Relaxed surfaces of Cs2GeF2Cl2 (Pnma)

Miller indices refer to the conventional cell with roughly a = 9.2 Å, b = 16.9 Å, c = 5.2 Å. A slab's termination, or an adsorbate's site, needn't be the most stable one. Unless it was free, the lattice is the bulk crystal's, which may come from another functional.

A (010) slab (8 Cl, 8 Cs, 8 F and 4 Ge atoms), relaxed in r2SCAN+rVV10:
28
Lattice="5.1 0 0 0 9.4581 0 0 0 30.3999" pbc="T T F"
Cl 1.291 1.184 8.202
Cl 1.259 5.913 8.202
Cs 3.825 3.549 8.515
Cs 3.825 8.278 8.515
Ge 1.152 1.182 10.884
F 2.43 2.483 10.887
F 0.134 4.596 10.887
Ge 1.398 5.911 10.884
F 0.12 7.212 10.887
F 2.416 9.325 10.887
Cs 3.825 3.549 13.312
Cs 3.825 8.278 13.312
Cl 1.299 1.183 13.62
Cl 1.251 5.912 13.62
Cl 3.849 3.546 16.78
Cl 3.801 8.275 16.78
Cs 1.275 1.181 17.088
Cs 1.275 5.91 17.088
F 2.684 0.133 19.513
F 4.98 2.246 19.513
Ge 3.702 3.547 19.516
F 4.966 4.862 19.513
F 2.67 6.975 19.513
Ge 3.948 8.277 19.516
Cs 1.275 1.18 21.885
Cs 1.275 5.909 21.885
Cl 3.841 3.545 22.198
Cl 3.809 8.274 22.198

A (011) slab (24 Cl, 24 Cs, 24 F and 12 Ge atoms), relaxed in r2SCAN+rVV10:
84
Lattice="9.4581 0 0 0 17.9093 0 0 0 31.3082" pbc="T T F"
Ge 1.155 2.635 8.149
Ge 3.574 11.59 8.149
Cl 1.16 4.8 9.115
Cl 3.569 13.755 9.115
F 2.456 1.959 9.26
F 9.321 1.994 9.277
F 2.273 10.913 9.26
F 4.866 10.948 9.277
Cl 5.929 5.154 9.449
Cl 8.258 14.109 9.449
Cs 1.225 8.225 10.068
Cs 3.504 17.18 10.068
Cs 5.87 8.28 10.215
Cs 8.317 17.235 10.215
Cs 8.192 3.843 11.417
Cs 3.594 3.889 11.361
Cs 1.135 12.844 11.361
Cs 5.995 12.797 11.417
F 4.533 1.158 12.081
F 0.196 10.112 12.081
F 7.138 1.151 12.201
F 7.049 10.105 12.201
Cl 3.444 7.21 12.407
Cl 8.386 7.198 12.367
Cl 1.285 16.164 12.407
Cl 5.801 16.153 12.367
Ge 1.261 1.009 13.127
Ge 3.468 9.964 13.127
Ge 5.78 0.805 13.366
Ge 8.407 9.759 13.366
Cl 1.213 3.434 14.048
Cl 5.816 3.395 14.011
Cl 8.371 12.35 14.011
Cl 3.516 12.388 14.048
F 2.548 0.592 14.346
F 9.392 0.556 14.288
F 2.181 9.547 14.346
F 4.795 9.511 14.288
Cs 5.912 6.783 14.82
Cs 8.275 15.737 14.82
Cs 1.215 6.791 14.984
Cs 3.514 15.745 14.984
Cs 8.244 2.405 16.324
Cs 5.944 11.359 16.324
Cs 3.546 2.413 16.489
Cs 1.183 11.367 16.489
F 0.066 8.639 17.02
F 6.91 8.603 16.962
F 4.663 17.594 17.02
F 7.277 17.558 16.962
Cl 3.642 5.8 17.297
Cl 8.245 5.762 17.26
Cl 5.943 14.716 17.26
Cl 1.087 14.755 17.297
Ge 3.678 8.391 17.942
Ge 1.051 17.345 17.942
Ge 8.197 8.186 18.181
Ge 5.99 17.141 18.181
Cl 1.072 1.997 18.941
Cl 6.014 1.986 18.901
Cl 8.173 10.94 18.901
Cl 3.657 10.952 18.941
F 2.32 8.045 19.107
F 2.409 16.999 19.107
F 4.925 8.038 19.227
F 9.262 16.992 19.227
Cs 5.864 5.306 19.947
Cs 1.266 5.353 19.891
Cs 3.463 14.307 19.891
Cs 8.323 14.261 19.947
Cs 3.588 0.915 21.093
Cs 1.141 9.87 21.093
Cs 8.233 0.97 21.24
Cs 5.954 9.925 21.24
Cl 3.529 4.041 21.859
Cl 1.2 12.996 21.859
F 0.137 7.202 22.031
F 7.002 7.237 22.048
F 4.592 16.156 22.031
F 7.185 16.191 22.048
Cl 8.298 4.395 22.193
Cl 5.89 13.35 22.193
Ge 8.303 6.56 23.159
Ge 5.884 15.515 23.159
